Relaxed structures from a DFT study of B substituting for Si at the coincidence interface of Si-terminated CoSi2(111) with Si-terminated 3C-SiC(111)

They can include metastable forms and reference structures, such as a clean host or a free molecule. Learned potentials proposed many of the starting structures, and made any amorphous part.

A periodic cell (BCo32Si63), relaxed in r2SCAN:
96
Lattice="10.6311 0 0 0 10.6311 0 0 0 10.6311" pbc="T T T"
Co 2.657 2.657 0.001
Co 5.313 5.309 0.002
Co 10.625 5.312 0.003
Co 2.665 7.987 0.004
Co 5.405 0.064 0.105
Co 7.93 2.6 0.06
B 6.414 1.615 1.036
Si 1.328 1.328 1.326
Si 3.987 1.34 1.323
Si 9.345 1.342 1.322
Si 1.328 3.99 1.328
Si 3.999 3.968 1.335
Si 6.638 3.967 1.32
Si 9.299 3.978 1.323
Si 3.98 6.643 1.326
Si 6.64 6.63 1.326
Si 9.299 6.641 1.332
Si 1.323 6.651 1.335
Si 6.638 9.228 1.325
Si 1.328 9.309 1.33
Si 3.995 9.304 1.331
Si 9.265 9.33 1.313
Co 7.824 0.127 2.526
Co 5.402 2.56 2.592
Co 2.664 0.003 2.655
Co 0.009 2.664 2.662
Co 2.668 5.301 2.655
Co 7.967 5.302 2.655
Co 5.303 7.951 2.665
Co 10.591 8.011 2.651
Si 9.261 1.342 3.949
Si 9.225 9.376 3.916
Si 1.329 1.332 3.985
Si 3.996 1.325 3.98
Si 1.329 3.99 3.991
Si 4.015 3.956 3.961
Si 6.643 3.967 3.976
Si 9.306 3.991 3.998
Si 3.973 6.636 3.994
Si 6.643 6.641 3.987
Si 9.295 6.645 3.979
Si 1.316 6.658 3.965
Si 1.32 9.305 3.98
Si 3.98 9.296 3.997
Si 6.623 9.325 3.958
Si 6.638 1.338 4.057
Co 10.588 0.009 5.276
Co 2.665 2.654 5.304
Co 7.976 2.666 5.336
Co 5.317 5.303 5.303
Co 10.629 5.328 5.313
Co 2.643 7.975 5.315
Co 7.964 8.01 5.279
Co 5.304 10.626 5.333
Si 1.322 1.319 6.634
Si 1.328 3.983 6.642
Si 3.984 3.984 6.641
Si 9.31 3.992 6.646
Si 1.325 6.645 6.64
Si 3.994 6.649 6.644
Si 6.646 6.65 6.635
Si 9.28 6.661 6.632
Si 1.316 9.33 6.636
Si 3.976 9.292 6.647
Si 9.292 9.308 6.638
Si 3.982 1.337 6.651
Si 6.64 1.328 6.653
Si 9.296 1.331 6.654
Si 6.638 3.992 6.652
Si 6.642 9.308 6.651
Co 2.67 0.004 7.989
Co 7.966 0.003 7.989
Co 5.314 2.656 7.981
Co 10.624 2.654 7.978
Co 2.656 5.319 7.971
Co 7.97 5.31 7.978
Co 5.317 7.988 7.986
Co 10.629 7.978 7.959
Si 1.328 1.335 9.303
Si 4 1.32 9.319
Si 6.638 1.343 9.327
Si 9.298 1.33 9.309
Si 1.327 3.986 9.298
Si 3.981 3.991 9.303
Si 6.65 3.981 9.305
Si 9.286 3.972 9.321
Si 3.985 6.644 9.301
Si 6.638 6.642 9.3
Si 9.31 6.639 9.289
Si 1.328 6.652 9.31
Si 1.328 9.295 9.294
Si 4.017 9.332 9.339
Si 6.644 9.307 9.319
Si 9.306 9.295 9.303
Co 7.976 7.95 10.623
Co 0.008 10.627 10.626

A periodic cell (BC52Co36Si123), relaxed in r2SCAN with the first 53 atoms held:
212
Lattice="11.2757 0 0 -5.6379 9.765 0 0 0 22.6216" pbc="T T T"
Co 0.56 2.131 0.224
Co 3.724 2.077 0.18
Co 7.621 2.184 0.18
Co 5.58 5.506 0.18
Co -4.067 8.218 0.224
Co 3.518 9.182 0.224
Co -1.726 5.23 0.847
Co 1.977 5.653 0.847
Co -0.24 8.648 0.847
Si 2.005 0.775 1.145
Si 9.608 1.346 1.145
Si 5.312 7.645 1.145
Si 5.624 1.184 1.162
Si 0.259 4.25 1.183
Si 3.857 4.306 1.162
Si 7.444 4.276 1.162
Si -2.081 7.419 1.183
Si 1.834 7.861 1.183
Si 0.004 0 19.827
Si 6.062 1.487 19.945
Si 0.769 2.977 19.949
Si 3.901 3.776 19.945
Si 6.963 4.503 19.945
Si -3.438 7.615 19.949
Si 2.681 8.939 19.949
Si 2.999 0.852 20.002
Si 9.044 2.169 20.002
Si -1.332 5.279 19.962
Si 1.738 5.97 19.962
Si 4.882 6.745 20.002
Si -0.395 8.283 19.962
C -0.994 3.494 20.524
C 2.13 4.197 20.493
C -3.062 5.826 20.493
C 3.115 7.154 20.524
C -2.11 8.883 20.524
C 0.944 9.508 20.493
C 9.593 0.386 20.564
C 1.181 1.268 20.564
C 4.352 2.074 20.629
C 7.309 2.729 20.629
C 5.264 4.963 20.629
C 0.004 6.51 20.604
C 6.151 8.112 20.564
Si 5.642 3.255 22.177
Si 0.004 0 22.281
Si 2.08 3.745 22.298
Si -3.429 6.095 22.298
Si 1.361 9.69 22.298
Si -1.45 3.329 22.35
Si 3.486 6.842 22.35
Si -2.024 9.36 22.35
Si 0.004 6.51 22.529
Si 0.23 2.084 2.624
Si 3.806 2.076 2.601
Si 7.603 2.106 2.598
Si 5.684 5.367 2.62
Si -3.78 8.504 2.648
Si 3.77 8.758 2.626
Si 2.03 5.228 2.98
Si -1.735 5.286 3.011
Si 0.157 8.561 2.988
Co 2.017 0.909 3.416
Co 5.735 0.998 3.398
Co 9.538 1.107 3.391
Co 7.574 4.266 3.413
Co -1.79 7.499 3.424
Co 2.044 7.461 3.442
Co 5.59 7.52 3.4
Co 3.911 4.159 3.511
Co 0.159 4.174 3.574
Si 7.54 6.428 4.231
Si -5.555 9.673 4.216
Si 2.036 9.718 4.232
Si 5.79 3.127 4.29
Si -1.807 3.168 4.296
Si 3.877 6.343 4.327
Si 0.141 6.391 4.326
Si -1.768 9.656 4.268
Si 2.047 3.062 4.369
Si 2.024 0.922 5.738
Si 5.777 0.931 5.719
Si 9.535 0.962 5.73
Si 5.753 7.45 5.741
Si 3.924 4.202 5.829
Si 7.675 4.19 5.756
Si -1.744 7.43 5.759
Si 2.03 7.487 5.78
Si 0.206 4.208 5.86
Co -3.61 6.346 6.526
Co -5.475 9.597 6.519
Co -1.756 9.586 6.542
Co 2.004 9.661 6.521
Co -1.7 3.129 6.561
Co 5.849 3.076 6.583
Co 0.165 6.383 6.589
Co 3.882 6.38 6.599
Co 2.074 3.095 6.848
Si 0.129 1.98 7.167
Si 3.995 1.967 7.159
Si 5.779 5.285 7.273
Si -3.613 8.463 7.342
Si 0.136 8.555 7.336
Si 3.891 8.59 7.315
Si 7.753 2.049 7.397
Si -1.699 5.279 7.374
Si 2.034 5.332 7.478
Si -1.439 3.104 8.828
Si 5.776 3.071 8.843
Si -3.543 6.231 8.817
Si -5.353 9.56 8.785
Si -1.81 9.571 8.803
Si 1.914 9.701 8.784
Si 0.162 6.472 8.858
Si 3.88 6.524 8.866
B 2.125 3.709 8.956
Co 3.519 2.148 9.279
Co 0.814 2.151 9.277
Co 5.793 5.22 9.501
Co 3.885 8.84 9.618
Co 0.028 8.63 9.706
Co 8.165 1.918 9.799
Co -1.574 5.194 9.799
Co 2.025 5.615 9.847
Co -3.662 8.28 9.812
Si 3.818 4.238 10.148
Si 5.706 1.101 10.199
Si 0.41 4.148 10.231
Si 7.688 4.138 10.194
Si -1.719 7.364 10.215
Si 2.176 0.668 10.279
Si 10.281 1.11 10.339
Si 5.6 7.386 10.259
Si 2.026 7.777 10.291
Si -1.387 5.31 12.239
Si 1.75 5.999 12.288
Si -3.511 7.669 12.304
Si -0.434 8.311 12.31
Si 8.966 2.228 12.358
Si 0.777 3.107 12.443
Si 6.913 4.555 12.438
Si 2.573 8.982 12.445
Si 11.153 0.146 12.474
Si 2.948 0.829 12.498
Si 5.987 1.52 12.473
Si 3.866 3.819 12.465
Si 4.797 6.851 12.466
C -0.017 6.529 12.924
C -1 3.537 12.98
C 5.189 5.071 13.05
C -3.09 5.867 12.972
C -2.178 8.841 13.014
C 0.839 9.535 13.041
C 9.423 0.519 13.104
C 1.211 1.362 13.076
C 4.266 2.06 13.075
C 7.283 2.782 13.065
C 2.132 4.293 13.064
C 3.037 7.252 13.053
C 6.051 8.152 13.058
Si -0.024 6.531 14.848
Si -0.941 3.539 14.889
Si 2.132 4.298 14.947
Si 5.189 5.054 14.948
Si -3.061 5.821 14.883
Si 3.018 7.271 14.933
Si 6.06 8.082 14.939
Si -2.183 8.806 14.909
Si 0.833 9.528 14.939
Si 9.472 0.52 14.967
Si 1.245 1.318 14.962
Si 4.288 2.046 14.967
Si 7.326 2.777 14.952
C -0.503 1.794 15.541
C 8.627 4.047 15.535
C 0.384 4.785 15.514
C 6.496 6.313 15.542
C -1.745 7.048 15.51
C 1.274 7.769 15.526
C 4.311 8.53 15.547
C -3.91 9.327 15.539
C 4.738 0.284 15.561
C 7.751 1.02 15.579
C 2.558 2.553 15.578
C 5.601 3.291 15.564
C 3.452 5.537 15.572
Si -0.484 1.779 17.424
Si 5.619 3.277 17.448
Si 8.656 4.016 17.443
Si 0.397 4.779 17.421
Si 6.525 6.294 17.439
Si -1.735 7.038 17.417
Si 1.287 7.759 17.427
Si 4.332 8.509 17.426
Si -3.9 9.31 17.422
Si 4.738 0.273 17.459
Si 7.772 0.989 17.46
Si 2.561 2.549 17.462
Si 3.469 5.538 17.463
C 11.262 0.021 17.976
C 0.805 3.027 18.05
C -3.453 7.566 18.043
C 2.604 8.988 18.049
C 3.004 0.813 18.088
C 6.037 1.517 18.067
C 9.059 2.236 18.082
C 3.895 3.789 18.068
C 6.935 4.516 18.057
C -1.322 5.284 18.058
C 1.715 6.012 18.061
C 4.809 6.773 18.083
C -0.435 8.276 18.061

A periodic cell (BC52Co36Si123), relaxed in r2SCAN with the first 53 atoms held:
212
Lattice="11.2757 0 0 -5.6379 9.765 0 0 0 22.6216" pbc="T T T"
Co 0.56 2.131 0.224
Co 3.724 2.077 0.18
Co 7.621 2.184 0.18
Co 5.58 5.506 0.18
Co -4.067 8.218 0.224
Co 3.518 9.182 0.224
Co -1.726 5.23 0.847
Co 1.977 5.653 0.847
Co -0.24 8.648 0.847
Si 2.005 0.775 1.145
Si 9.608 1.346 1.145
Si 5.312 7.645 1.145
Si 5.624 1.184 1.162
Si 0.259 4.25 1.183
Si 3.857 4.306 1.162
Si 7.444 4.276 1.162
Si -2.081 7.419 1.183
Si 1.834 7.861 1.183
Si 0.004 0 19.827
Si 6.062 1.487 19.945
Si 0.769 2.977 19.949
Si 3.901 3.776 19.945
Si 6.963 4.503 19.945
Si -3.438 7.615 19.949
Si 2.681 8.939 19.949
Si 2.999 0.852 20.002
Si 9.044 2.169 20.002
Si -1.332 5.279 19.962
Si 1.738 5.97 19.962
Si 4.882 6.745 20.002
Si -0.395 8.283 19.962
C -0.994 3.494 20.524
C 2.13 4.197 20.493
C -3.062 5.826 20.493
C 3.115 7.154 20.524
C -2.11 8.883 20.524
C 0.944 9.508 20.493
C 9.593 0.386 20.564
C 1.181 1.268 20.564
C 4.352 2.074 20.629
C 7.309 2.729 20.629
C 5.264 4.963 20.629
C 0.004 6.51 20.604
C 6.151 8.112 20.564
Si 5.642 3.255 22.177
Si 0.004 0 22.281
Si 2.08 3.745 22.298
Si -3.429 6.095 22.298
Si 1.361 9.69 22.298
Si -1.45 3.329 22.35
Si 3.486 6.842 22.35
Si -2.024 9.36 22.35
Si 0.004 6.51 22.529
Si 3.836 2.144 2.596
Si 0.231 2.152 2.621
Si 7.621 2.185 2.6
Si 5.703 5.45 2.596
Si -3.767 8.576 2.633
Si 3.772 8.837 2.623
Si -1.813 5.44 3.004
Si 2.062 5.359 2.989
Si 0.167 8.767 2.986
Co 2.034 0.983 3.396
Co 9.556 1.2 3.398
Co 5.611 7.616 3.39
Co -1.774 7.655 3.421
Co 5.774 1.183 3.499
Co 3.955 4.25 3.48
Co 0.109 4.324 3.463
Co 7.556 4.34 3.471
Co 2.025 7.593 3.465
Si 0.102 0.012 4.218
Si 2.021 3.174 4.233
Si -3.718 6.546 4.233
Si 3.91 0.039 4.301
Si 7.704 0.081 4.279
Si -1.783 3.271 4.314
Si 0.124 6.528 4.303
Si 3.883 6.466 4.275
Si 5.797 3.255 4.454
Si 2.046 1.076 5.716
Si 5.788 7.638 5.72
Si 5.844 1.106 5.832
Si 9.616 1.109 5.751
Si 3.957 4.338 5.773
Si 7.689 4.297 5.819
Si 0.167 4.359 5.777
Si -1.731 7.605 5.759
Si 2.04 7.63 5.781
Co 0.227 0.013 6.53
Co 2.068 3.299 6.516
Co -3.594 6.497 6.517
Co 3.903 6.514 6.529
Co 7.738 0.032 6.578
Co -1.679 3.262 6.594
Co 0.149 6.534 6.565
Co -1.711 9.759 6.577
Co 5.843 3.242 6.947
Si 3.871 2.144 7.147
Si 5.793 5.504 7.141
Si 0.242 2.181 7.314
Si 2.023 5.48 7.347
Si 0.214 8.7 7.341
Si 4.004 8.68 7.312
Si -1.689 5.422 7.377
Si -3.558 8.621 7.371
Si 7.818 2.149 7.502
Si 4.004 0.015 8.835
Si 0.403 0.053 8.785
Si 2.22 3.385 8.791
Si -3.585 6.31 8.816
Si 0.176 6.549 8.831
Si 3.935 6.471 8.782
Si -1.46 3.226 8.862
Si 2.259 9.748 8.869
B 6.454 2.926 8.99
Co 4.42 2.505 9.23
Co 5.764 4.852 9.227
Co 0.51 2.239 9.64
Co 4.246 8.606 9.591
Co 0.192 8.721 9.642
Co -1.649 5.371 9.798
Co 2.042 5.645 9.834
Co -3.673 8.389 9.798
Co 8.179 2.043 9.858
Si 2.436 1.13 10.191
Si 6.05 1.185 10.172
Si 7.693 4.203 10.229
Si 0.3 4.371 10.222
Si 3.834 4.41 10.25
Si -1.641 7.577 10.197
Si 10.073 0.955 10.346
Si 5.763 7.004 10.255
Si 2.199 7.839 10.304
Si -1.404 5.288 12.246
Si 8.917 2.201 12.341
Si 1.717 5.942 12.283
Si -3.555 7.644 12.309
Si 0.727 2.986 12.364
Si -0.49 8.269 12.363
Si 11.095 0.043 12.457
Si 2.923 0.807 12.457
Si 5.979 1.485 12.486
Si 3.845 3.776 12.511
Si 6.904 4.512 12.465
Si 4.792 6.774 12.473
Si 2.514 8.916 12.478
C -0.038 6.494 12.937
C -1.021 3.493 12.951
C 2.078 4.218 13.034
C -3.107 5.843 12.982
C -2.222 8.82 13.021
C 9.375 0.471 13.097
C 1.168 1.265 13.05
C 4.254 2.021 13.076
C 7.261 2.746 13.091
C 5.178 5.014 13.079
C 3.018 7.182 13.055
C 6.008 8.088 13.069
C 0.793 9.489 13.065
Si 1.216 1.268 14.94
Si -0.958 3.507 14.869
Si 2.098 4.25 14.929
Si -3.076 5.796 14.892
Si -0.04 6.502 14.858
Si 3 7.226 14.936
Si 6.033 8.043 14.946
Si -2.213 8.784 14.915
Si 9.446 0.487 14.963
Si 4.273 2.013 14.969
Si 7.309 2.748 14.968
Si 5.173 5.015 14.969
Si 0.805 9.497 14.956
C -0.525 1.763 15.529
C 8.615 4.021 15.535
C 0.362 4.753 15.51
C -1.762 7.027 15.514
C 1.26 7.738 15.532
C 4.288 8.496 15.548
C -3.938 9.291 15.543
C 4.714 0.257 15.571
C 7.73 0.99 15.586
C 2.533 2.512 15.563
C 5.585 3.259 15.578
C 3.428 5.492 15.568
C 6.479 6.281 15.551
Si -0.496 1.762 17.417
Si 8.649 4 17.442
Si 0.385 4.76 17.419
Si 6.515 6.275 17.445
Si -1.746 7.024 17.42
Si 1.278 7.741 17.431
Si 4.318 8.491 17.427
Si -3.915 9.291 17.424
Si 4.724 0.257 17.465
Si 7.761 0.971 17.465
Si 2.546 2.528 17.453
Si 5.608 3.257 17.456
Si 3.454 5.513 17.461
C 11.25 0.005 17.975
C 0.795 3.011 18.046
C -3.462 7.551 18.045
C 2.991 0.798 18.088
C 6.027 1.501 18.071
C 9.05 2.222 18.081
C 3.883 3.769 18.067
C 6.927 4.5 18.059
C -1.33 5.271 18.058
C 1.704 5.995 18.061
C 4.797 6.755 18.082
C -0.444 8.263 18.063
C 2.595 8.972 18.053

A periodic cell (BC52Co36Si123), relaxed in r2SCAN with the first 53 atoms held:
212
Lattice="11.2757 0 0 -5.6379 9.765 0 0 0 22.6216" pbc="T T T"
Co 0.56 2.131 0.224
Co 3.724 2.077 0.18
Co 7.621 2.184 0.18
Co 5.58 5.506 0.18
Co -4.067 8.218 0.224
Co 3.518 9.182 0.224
Co -1.726 5.23 0.847
Co 1.977 5.653 0.847
Co -0.24 8.648 0.847
Si 2.005 0.775 1.145
Si 9.608 1.346 1.145
Si 5.312 7.645 1.145
Si 5.624 1.184 1.162
Si 0.259 4.25 1.183
Si 3.857 4.306 1.162
Si 7.444 4.276 1.162
Si -2.081 7.419 1.183
Si 1.834 7.861 1.183
Si 0.004 0 19.827
Si 6.062 1.487 19.945
Si 0.769 2.977 19.949
Si 3.901 3.776 19.945
Si 6.963 4.503 19.945
Si -3.438 7.615 19.949
Si 2.681 8.939 19.949
Si 2.999 0.852 20.002
Si 9.044 2.169 20.002
Si -1.332 5.279 19.962
Si 1.738 5.97 19.962
Si 4.882 6.745 20.002
Si -0.395 8.283 19.962
C -0.994 3.494 20.524
C 2.13 4.197 20.493
C -3.062 5.826 20.493
C 3.115 7.154 20.524
C -2.11 8.883 20.524
C 0.944 9.508 20.493
C 9.593 0.386 20.564
C 1.181 1.268 20.564
C 4.352 2.074 20.629
C 7.309 2.729 20.629
C 5.264 4.963 20.629
C 0.004 6.51 20.604
C 6.151 8.112 20.564
Si 5.642 3.255 22.177
Si 0.004 0 22.281
Si 2.08 3.745 22.298
Si -3.429 6.095 22.298
Si 1.361 9.69 22.298
Si -1.45 3.329 22.35
Si 3.486 6.842 22.35
Si -2.024 9.36 22.35
Si 0.004 6.51 22.529
Si 0.158 2.141 2.627
Si 3.745 2.14 2.608
Si 7.556 2.17 2.609
Si 5.624 5.456 2.609
Si -3.857 8.56 2.627
Si 3.709 8.827 2.628
Si 1.87 5.369 2.992
Si -1.92 5.462 2.993
Si 0.055 8.699 2.992
Co 1.926 0.966 3.425
Co 5.669 1.13 3.42
Co 9.482 1.182 3.425
Co 3.785 4.295 3.42
Co 7.467 4.342 3.421
Co 5.517 7.617 3.425
Co -0.036 4.301 3.457
Co -1.891 7.647 3.456
Co 1.933 7.581 3.456
Si 7.583 0.062 4.247
Si 1.904 3.169 4.247
Si 5.64 3.255 4.246
Si 7.434 6.534 4.247
Si 0.003 0 4.301
Si 3.796 0.032 4.304
Si 9.354 3.269 4.305
Si 0.002 6.51 4.319
Si 3.77 6.466 4.303
Si 5.63 1.088 5.747
Si 7.525 4.33 5.748
Si 3.77 4.351 5.747
Si 1.886 1.063 5.784
Si 9.418 1.099 5.785
Si 0.013 4.335 5.778
Si -1.885 7.59 5.778
Si 1.882 7.607 5.778
Si 5.621 7.604 5.785
Co 7.489 0.001 6.523
Co 1.9 3.283 6.523
Co 5.642 3.256 6.521
Co -3.739 6.483 6.523
Co 0.004 0 6.625
Co -1.859 3.281 6.567
Co 0.004 6.51 6.584
Co 3.732 6.511 6.566
Co -1.861 9.739 6.566
Si 3.771 2.159 7.24
Si 7.529 2.182 7.24
Si 5.63 5.425 7.239
Si 0.032 2.181 7.335
Si -3.757 8.651 7.335
Si 3.74 8.698 7.335
Si -1.855 5.421 7.378
Si 1.878 5.444 7.378
Si -0.008 8.665 7.378
Si 7.434 0.004 8.803
Si -1.774 3.256 8.828
Si 1.928 3.33 8.803
Si 5.641 3.258 8.801
Si -3.713 6.435 8.803
Si 0.004 6.511 8.85
Si 3.712 6.6 8.828
Si -1.926 9.679 8.827
Co 3.751 2.132 9.462
Co 7.561 2.18 9.463
Co 5.614 5.458 9.463
Co 0.176 2.124 9.658
Co -3.88 8.554 9.658
Co 3.714 8.856 9.659
Co -1.758 5.356 9.806
Co 1.886 5.563 9.806
Co -0.116 8.615 9.806
Si 2.007 0.933 10.218
Si 5.672 1.118 10.159
Si 9.47 1.27 10.22
Si 3.776 4.298 10.159
Si 7.478 4.351 10.159
Si 5.448 7.568 10.218
Si 0.136 4.257 10.253
Si -2.013 7.523 10.252
Si 1.889 7.752 10.252
B 0.004 0.001 10.438
Si -1.354 5.279 12.274
Si 1.751 5.951 12.274
Si -0.383 8.303 12.274
Si 0.789 3.01 12.423
Si -3.42 7.581 12.423
Si 2.644 8.941 12.423
Si 0.005 0.001 12.467
Si 2.981 0.808 12.451
Si 6.057 1.487 12.46
Si 9.093 2.176 12.452
Si 3.902 3.781 12.459
Si 6.967 4.5 12.46
Si 4.852 6.784 12.451
C 0.004 6.511 12.922
C -0.936 3.508 13.023
C 2.147 4.233 13.031
C -3.039 5.794 13.031
C 3.075 7.198 13.022
C -2.126 8.826 13.022
C 0.906 9.505 13.03
C 9.541 0.44 13.097
C 1.254 1.288 13.096
C 4.321 2.023 13.054
C 7.371 2.728 13.054
C 5.235 5.017 13.054
C 6.132 8.04 13.096
Si 0.004 6.511 14.847
Si -0.894 3.512 14.916
Si 2.156 4.258 14.928
Si -3.022 5.773 14.928
Si 3.05 7.232 14.916
Si -2.144 8.788 14.916
Si 0.879 9.501 14.928
Si 9.534 0.471 14.965
Si 1.285 1.277 14.965
Si 4.327 2.013 14.952
Si 7.376 2.738 14.952
Si 5.224 5.016 14.952
Si 6.107 8.018 14.965
C -0.462 1.761 15.548
C 0.418 4.765 15.519
C -1.715 7.025 15.519
C 1.309 7.742 15.519
C 4.351 8.481 15.548
C -3.876 9.29 15.548
C 4.781 0.26 15.558
C 7.803 0.983 15.57
C 2.593 2.521 15.57
C 5.642 3.256 15.556
C 8.667 4.007 15.558
C 3.478 5.5 15.558
C 6.53 6.263 15.57
Si -0.461 1.758 17.428
Si 5.642 3.256 17.445
Si 0.419 4.765 17.424
Si -1.715 7.024 17.423
Si 1.308 7.743 17.423
Si 4.352 8.484 17.428
Si -3.879 9.29 17.428
Si 4.762 0.258 17.457
Si 7.799 0.968 17.456
Si 2.583 2.531 17.456
Si 8.678 3.993 17.457
Si 3.486 5.517 17.457
Si 6.544 6.267 17.456
C 0.004 0 17.977
C 0.825 3.012 18.048
C -3.436 7.549 18.048
C 2.623 8.97 18.048
C 3.023 0.798 18.086
C 6.059 1.501 18.064
C 9.079 2.216 18.086
C 3.914 3.772 18.064
C 6.953 4.494 18.064
C -1.304 5.27 18.06
C 1.733 5.998 18.06
C 4.823 6.752 18.086
C -0.417 8.264 18.06

A periodic cell (BC52Co36Si123), relaxed in r2SCAN with the first 53 atoms held:
212
Lattice="11.2757 0 0 -5.6379 9.765 0 0 0 22.6216" pbc="T T T"
Co 0.56 2.131 0.224
Co 3.724 2.077 0.18
Co 7.621 2.184 0.18
Co 5.58 5.506 0.18
Co -4.067 8.218 0.224
Co 3.518 9.182 0.224
Co -1.726 5.23 0.847
Co 1.977 5.653 0.847
Co -0.24 8.648 0.847
Si 2.005 0.775 1.145
Si 9.608 1.346 1.145
Si 5.312 7.645 1.145
Si 5.624 1.184 1.162
Si 0.259 4.25 1.183
Si 3.857 4.306 1.162
Si 7.444 4.276 1.162
Si -2.081 7.419 1.183
Si 1.834 7.861 1.183
Si 0.004 0 19.827
Si 6.062 1.487 19.945
Si 0.769 2.977 19.949
Si 3.901 3.776 19.945
Si 6.963 4.503 19.945
Si -3.438 7.615 19.949
Si 2.681 8.939 19.949
Si 2.999 0.852 20.002
Si 9.044 2.169 20.002
Si -1.332 5.279 19.962
Si 1.738 5.97 19.962
Si 4.882 6.745 20.002
Si -0.395 8.283 19.962
C -0.994 3.494 20.524
C 2.13 4.197 20.493
C -3.062 5.826 20.493
C 3.115 7.154 20.524
C -2.11 8.883 20.524
C 0.944 9.508 20.493
C 9.593 0.386 20.564
C 1.181 1.268 20.564
C 4.352 2.074 20.629
C 7.309 2.729 20.629
C 5.264 4.963 20.629
C 0.004 6.51 20.604
C 6.151 8.112 20.564
Si 5.642 3.255 22.177
Si 0.004 0 22.281
Si 2.08 3.745 22.298
Si -3.429 6.095 22.298
Si 1.361 9.69 22.298
Si -1.45 3.329 22.35
Si 3.486 6.842 22.35
Si -2.024 9.36 22.35
Si 0.004 6.51 22.529
Si 0.155 2.131 2.623
Si 3.746 2.135 2.612
Si 7.543 2.163 2.617
Si 5.619 5.442 2.615
Si -3.866 8.553 2.623
Si 3.706 8.822 2.628
Si -1.95 5.443 2.996
Si 1.865 5.353 2.994
Si 0.043 8.689 2.999
Co 1.931 0.96 3.413
Co 5.659 1.111 3.445
Co 9.473 1.179 3.415
Co 3.78 4.287 3.439
Co 5.509 7.602 3.414
Co -0.051 4.292 3.455
Co 7.449 4.323 3.459
Co -1.906 7.635 3.464
Co 1.926 7.569 3.453
Si 3.78 0.015 4.338
Si 7.584 0.051 4.26
Si 1.893 3.156 4.255
Si 5.623 3.232 4.293
Si 9.348 3.253 4.333
Si -0.011 6.497 4.314
Si 3.766 6.46 4.319
Si 7.42 6.524 4.27
Si 5.639 9.755 4.299
Si 1.869 1.048 5.765
Si 5.61 1.053 5.79
Si 9.434 1.07 5.774
Si 0 4.322 5.774
Si 3.752 4.34 5.771
Si 7.508 4.3 5.795
Si -1.906 7.578 5.786
Si 1.872 7.599 5.778
Si 5.613 7.607 5.77
Co 1.877 3.258 6.54
Co 1.879 9.75 6.549
Co -1.838 3.232 6.61
Co 5.601 3.212 6.578
Co -0.016 6.5 6.567
Co 3.737 6.533 6.589
Co 7.509 6.484 6.565
Co -1.917 9.717 6.624
Co -5.623 9.746 6.663
Si 5.612 5.401 7.245
Si 3.722 2.117 7.338
Si 7.517 2.161 7.266
Si 1.872 5.449 7.345
Si 0.058 2.134 7.422
Si -1.878 5.402 7.37
Si -3.783 8.613 7.43
Si -0.017 8.662 7.374
Si 3.755 8.703 7.428
Si 1.918 3.378 8.778
Si -0.004 6.489 8.826
Si 1.8 9.747 8.828
Si -1.792 3.223 8.857
Si 5.556 3.175 8.851
Si 7.532 6.408 8.856
Si 3.711 6.579 8.859
Si -2 9.646 8.907
Si -5.559 9.723 8.997
Co 5.582 5.381 9.45
Co 7.553 2.149 9.489
Co 3.475 2.016 9.635
Co -1.77 5.313 9.797
Co 1.866 5.521 9.758
Co -0.094 8.623 9.756
Co 3.672 8.828 9.846
Co 0.442 2.052 9.914
Co -3.813 8.486 9.929
Si 5.611 1.105 10.172
Si 0.11 4.254 10.23
Si 3.747 4.265 10.196
Si 7.453 4.321 10.16
Si -1.895 7.461 10.217
Si 1.832 7.663 10.212
B 2.206 0.677 10.305
Si 9.537 1.28 10.294
Si 5.473 7.47 10.283
Si 2.989 0.795 12.327
Si -1.358 5.29 12.272
Si 1.744 5.951 12.278
Si -3.461 7.635 12.333
Si -0.378 8.298 12.272
Si 2.702 8.954 12.344
Si 6.059 1.494 12.449
Si 0.794 2.982 12.358
Si 9.097 2.206 12.461
Si 3.904 3.78 12.469
Si 6.959 4.51 12.455
Si 4.834 6.77 12.467
Si 0.007 0.031 12.587
C 0.004 6.511 12.921
C 4.317 2.017 13.039
C -0.919 3.52 13.014
C 2.136 4.225 13.014
C -3.056 5.83 12.992
C 3.067 7.208 13.011
C -2.125 8.827 12.987
C 0.937 9.504 12.987
C 9.553 0.471 13.108
C 1.29 1.273 13.068
C 7.369 2.738 13.054
C 5.234 5.015 13.072
C 6.097 8.061 13.093
Si 0.004 6.514 14.845
Si 4.329 2.01 14.932
Si 7.374 2.748 14.947
Si -0.886 3.523 14.906
Si 2.151 4.261 14.914
Si -3.025 5.791 14.901
Si 3.043 7.239 14.908
Si -2.139 8.791 14.884
Si 0.89 9.501 14.9
Si 9.542 0.484 14.984
Si 1.303 1.274 14.96
Si 5.222 5.015 14.956
Si 6.097 8.03 14.977
C 4.787 0.259 15.537
C -0.447 1.769 15.542
C 8.669 4.019 15.541
C 0.421 4.771 15.518
C -1.716 7.031 15.506
C 1.308 7.748 15.512
C -3.871 9.288 15.542
C 7.805 0.989 15.561
C 2.598 2.524 15.559
C 5.641 3.256 15.555
C 3.474 5.504 15.55
C 6.528 6.272 15.561
C 4.344 8.489 15.553
Si 4.765 0.258 17.443
Si -0.454 1.763 17.426
Si 5.642 3.256 17.442
Si 8.679 3.999 17.446
Si 0.421 4.769 17.422
Si -1.716 7.027 17.415
Si 1.307 7.747 17.419
Si 4.35 8.487 17.432
Si -3.875 9.29 17.425
Si 7.799 0.971 17.453
Si 2.585 2.533 17.451
Si 3.483 5.519 17.452
Si 6.545 6.271 17.453
C 0.006 0.003 17.974
C 0.828 3.016 18.047
C -3.435 7.55 18.046
C 2.622 8.974 18.047
C 3.027 0.799 18.08
C 6.06 1.501 18.06
C 9.082 2.22 18.078
C 3.914 3.773 18.06
C 6.953 4.497 18.059
C -1.304 5.273 18.056
C 1.733 6.002 18.058
C 4.823 6.753 18.083
C -0.417 8.266 18.056
